Relaxed structures from a DFT study of C on O's site next to interstitial H in SiO2 (P3221)

They can include metastable forms, forms that only their symmetry keeps from distorting, and reference structures, such as a clean host or a free molecule. Many lattices were held, and may come from another functional. Learned potentials proposed many of the starting structures, and made any amorphous part.

A supercell with the defect (1 C, 1 H, 47 O and 24 Si atoms, net moment 1 μB), relaxed in r2SCAN:
73
Lattice="0 -8.5203 -5.416 0 8.5203 -5.416 9.8384 0 -5.416" pbc="T T T"
Si 8.796 1.976 -14.368
O 8.207 0.574 -13.812
O 6.292 -1.134 -13.277
O 8.875 3.002 -13.111
Si 9.71 -4.26 -12.633
Si 7.243 0.005 -12.647
Si 9.743 4.248 -12.577
O 8.771 -3.111 -11.994
O 6.318 1.165 -12.012
O 8.767 5.386 -11.981
O 8.164 -0.605 -11.464
O 5.729 3.663 -11.465
O 3.206 -0.583 -11.432
Si 3.734 -1.991 -10.849
Si 8.693 -1.986 -10.833
Si 6.252 2.273 -10.835
Si 8.669 6.514 -10.826
H 8.044 -4.782 -10.485
O 2.831 2.426 -10.328
C 7.741 -5.786 -10.203
O 5.216 -1.801 -10.241
O 7.71 2.509 -10.191
O 2.761 -2.495 -9.663
O 7.678 -2.51 -9.687
O 5.262 1.771 -9.656
O 7.67 6.007 -9.661
O 0.432 1.724 -9.589
Si 6.211 -2.273 -9.057
Si 3.769 1.997 -9.085
Si 1.304 -2.244 -9.022
Si 8.7 2 -9.023
Si 6.212 6.261 -9.02
O 5.706 -3.655 -8.4
O 0.812 -3.634 -8.365
O 3.263 0.632 -8.391
O 8.17 0.619 -8.381
O 5.68 4.887 -8.365
O 3.716 3.186 -7.992
O 1.37 -1.114 -7.868
O 6.275 -1.142 -7.907
O 8.765 3.126 -7.862
O 3.87 -5.441 -7.844
Si 4.651 4.282 -7.273
Si 4.784 -4.269 -7.221
Si 2.318 0.024 -7.228
Si 7.208 -0.007 -7.241
O 1.292 -7.402 -6.61
O 3.836 -3.124 -6.592
O 6.244 1.126 -6.62
O 1.396 1.179 -6.58
O 3.739 5.457 -6.645
O 3.24 -0.618 -6.065
O 8.126 -0.637 -6.067
O 5.464 3.589 -6.074
O 0.775 -4.899 -6.035
O 0.876 3.709 -5.987
Si 6.138 2.254 -5.457
Si 1.32 -6.295 -5.431
Si 3.76 -2.005 -5.426
Si 1.338 2.279 -5.395
O 0.306 -1.76 -4.761
O 5.215 -1.762 -4.775
O 0.287 6.767 -4.762
O 2.794 2.486 -4.748
O 2.758 -2.517 -4.264
O 5.219 1.67 -4.252
O 0.322 1.764 -4.247
Si 1.305 -2.287 -3.604
Si 3.781 1.959 -3.588
O 0.77 -3.675 -2.976
O 3.219 0.589 -2.952
O 1.368 -1.19 -2.422
Si 2.273 -0.015 -1.794

A supercell with the defect (1 C, 1 H, 47 O and 24 Si atoms, net moment 1 μB), relaxed in HSE06:
73
Lattice="0 -8.5203 -5.416 0 8.5203 -5.416 9.8384 0 -5.416" pbc="T T T"
Si 8.793 1.98 -14.369
O 8.204 0.586 -13.807
O 6.297 -1.126 -13.286
O 8.888 3.007 -13.118
Si 9.715 -4.261 -12.632
Si 7.247 0.004 -12.649
Si 9.752 4.247 -12.576
O 8.778 -3.121 -11.984
O 6.325 1.155 -12.003
O 8.776 5.372 -11.967
O 8.168 -0.617 -11.477
O 5.737 3.652 -11.475
O 3.21 -0.593 -11.439
Si 3.729 -1.997 -10.848
Si 8.687 -1.99 -10.834
Si 6.25 2.267 -10.835
Si 8.665 6.506 -10.825
H 8.027 -4.777 -10.479
O 2.818 2.425 -10.32
C 7.731 -5.782 -10.196
O 5.201 -1.801 -10.227
O 7.698 2.505 -10.183
O 2.746 -2.496 -9.674
O 7.662 -2.512 -9.702
O 5.25 1.773 -9.668
O 7.654 6.008 -9.672
O 0.419 1.719 -9.6
Si 6.207 -2.266 -9.057
Si 3.766 2.004 -9.087
Si 1.3 -2.239 -9.019
Si 8.699 2.006 -9.025
Si 6.206 6.267 -9.019
O 0.819 -3.622 -8.35
O 5.709 -3.641 -8.388
O 3.268 0.645 -8.383
O 8.181 0.631 -8.371
O 5.683 4.899 -8.354
O 3.723 3.197 -8.004
O 3.882 -5.434 -7.852
O 1.379 -1.103 -7.878
O 6.289 -1.132 -7.919
O 8.772 3.137 -7.876
Si 4.656 4.281 -7.273
Si 4.791 -4.27 -7.219
Si 2.327 0.024 -7.229
Si 7.22 -0.007 -7.242
O 1.301 -7.41 -6.605
O 3.844 -3.136 -6.581
O 6.26 1.116 -6.61
O 1.408 1.17 -6.569
O 3.747 5.448 -6.635
O 8.135 -0.651 -6.079
O 3.247 -0.631 -6.078
O 5.467 3.575 -6.085
O 0.772 -4.913 -6.042
O 0.889 3.699 -5.998
Si 6.137 2.247 -5.458
Si 1.315 -6.302 -5.432
Si 3.755 -2.011 -5.426
Si 1.339 2.274 -5.394
O 5.198 -1.763 -4.762
O 0.288 -1.756 -4.748
O 2.784 2.485 -4.735
O 0.272 6.763 -4.747
O 2.74 -2.516 -4.278
O 5.209 1.668 -4.262
O 0.311 1.767 -4.26
Si 1.299 -2.279 -3.605
Si 3.782 1.962 -3.587
O 0.771 -3.66 -2.968
O 3.229 0.599 -2.941
O 1.379 -1.18 -2.432
Si 2.282 -0.014 -1.794

A supercell with the defect (1 C, 1 H, 47 O and 24 Si atoms, net moment 1 μB), relaxed in PBEsol:
73
Lattice="0 -8.5203 -5.416 0 8.5203 -5.416 9.8384 0 -5.416" pbc="T T T"
Si 8.797 1.973 -14.374
O 8.199 0.557 -13.836
O 6.272 -1.145 -13.26
O 8.862 2.985 -13.091
Si 7.235 0.007 -12.65
Si 9.702 -4.264 -12.63
Si 9.733 4.247 -12.577
O 8.751 -3.104 -12.006
O 6.303 1.178 -12.027
O 8.747 5.396 -11.998
O 8.165 -0.584 -11.453
O 3.201 -0.56 -11.414
O 5.728 3.685 -11.447
Si 3.736 -1.983 -10.849
Si 8.696 -1.977 -10.833
Si 6.257 2.281 -10.832
Si 8.671 6.52 -10.825
H 8.062 -4.749 -10.49
O 5.234 -1.79 -10.257
O 2.85 2.433 -10.344
C 7.758 -5.768 -10.214
O 7.729 2.52 -10.204
O 7.695 -2.518 -9.671
O 2.779 -2.505 -9.646
O 0.45 1.71 -9.577
O 5.28 1.764 -9.638
O 7.689 5.997 -9.641
Si 6.212 -2.278 -9.056
Si 3.772 1.99 -9.084
Si 1.306 -2.252 -9.022
Si 8.706 1.99 -9.021
Si 6.214 6.255 -9.019
O 0.806 -3.657 -8.383
O 5.703 -3.677 -8.417
O 3.261 0.608 -8.407
O 8.17 0.592 -8.401
O 5.677 4.866 -8.38
O 3.696 3.172 -7.973
O 6.256 -1.154 -7.887
O 3.855 -5.457 -7.827
O 1.351 -1.129 -7.849
O 8.748 3.105 -7.838
Si 4.641 4.284 -7.271
Si 4.776 -4.271 -7.221
Si 2.309 0.023 -7.228
Si 7.199 -0.005 -7.241
O 3.72 5.474 -6.664
O 1.277 -7.386 -6.631
O 3.818 -3.113 -6.61
O 6.233 1.148 -6.64
O 1.379 1.191 -6.597
O 0.777 -4.876 -6.015
O 3.236 -0.599 -6.046
O 8.12 -0.616 -6.048
O 5.457 3.614 -6.049
O 0.876 3.731 -5.972
Si 6.148 2.267 -5.455
Si 1.324 -6.289 -5.431
Si 3.763 -2 -5.426
Si 1.344 2.286 -5.395
O 5.234 -1.755 -4.794
O 0.326 -1.748 -4.779
O 2.817 2.495 -4.768
O 0.305 6.776 -4.78
O 2.776 -2.53 -4.247
O 5.243 1.658 -4.238
O 0.343 1.756 -4.229
Si 1.308 -2.294 -3.604
Si 3.788 1.949 -3.591
O 0.762 -3.695 -2.995
O 3.218 0.565 -2.973
O 1.35 -1.203 -2.403
Si 2.266 -0.014 -1.795

A supercell with the defect (1 C, 1 H, 47 O and 24 Si atoms, net moment 1 μB), relaxed in RPBE:
73
Lattice="0 -8.5203 -5.416 0 8.5203 -5.416 9.8384 0 -5.416" pbc="T T T"
Si 8.796 1.962 -14.371
O 8.2 0.537 -13.841
O 6.26 -1.158 -13.245
O 8.835 2.984 -13.088
Si 9.698 -4.258 -12.635
Si 7.226 0.005 -12.647
Si 9.718 4.25 -12.583
O 8.746 -3.083 -12.025
O 6.284 1.186 -12.041
O 8.73 5.411 -12.013
O 8.161 -0.562 -11.434
O 3.208 -0.543 -11.407
O 5.724 3.701 -11.44
Si 3.749 -1.974 -10.851
Si 8.704 -1.966 -10.833
Si 6.256 2.287 -10.835
Si 8.678 6.531 -10.825
H 8.059 -4.769 -10.483
O 5.256 -1.775 -10.268
O 2.857 2.449 -10.345
C 7.761 -5.781 -10.217
O 7.737 2.529 -10.214
O 7.717 -2.519 -9.656
O 2.801 -2.511 -9.638
O 0.458 1.706 -9.569
O 5.289 1.756 -9.631
O 7.711 5.99 -9.628
Si 6.221 -2.283 -9.055
Si 3.774 1.984 -9.08
Si 1.316 -2.259 -9.025
Si 8.704 1.988 -9.02
Si 6.223 6.244 -9.018
O 0.81 -3.676 -8.403
O 5.703 -3.694 -8.433
O 3.262 0.59 -8.416
O 8.167 0.579 -8.409
O 5.687 4.842 -8.39
O 3.689 3.16 -7.953
O 6.245 -1.168 -7.868
O 3.836 -5.461 -7.82
O 1.344 -1.144 -7.836
O 8.732 3.104 -7.828
Si 4.643 4.282 -7.268
Si 4.767 -4.269 -7.226
Si 2.305 0.019 -7.224
Si 7.191 -0.005 -7.238
O 6.211 1.154 -6.655
O 3.72 5.486 -6.675
O 1.266 -7.378 -6.635
O 3.804 -3.102 -6.625
O 1.363 1.193 -6.605
O 0.779 -4.857 -6.01
O 3.24 -0.582 -6.029
O 8.12 -0.592 -6.03
O 5.464 3.633 -6.032
O 0.865 3.742 -5.97
Si 6.144 2.266 -5.455
Si 1.326 -6.279 -5.429
Si 3.768 -1.996 -5.425
Si 1.34 2.291 -5.398
O 5.252 -1.754 -4.803
O 0.345 -1.732 -4.792
O 2.823 2.506 -4.781
O 0.325 6.785 -4.794
O 2.791 -2.539 -4.235
O 5.248 1.646 -4.229
O 0.352 1.749 -4.219
Si 1.311 -2.298 -3.604
Si 3.783 1.945 -3.593
O 0.756 -3.708 -3.011
O 3.209 0.551 -2.987
O 1.336 -1.212 -2.389
Si 2.259 -0.014 -1.793
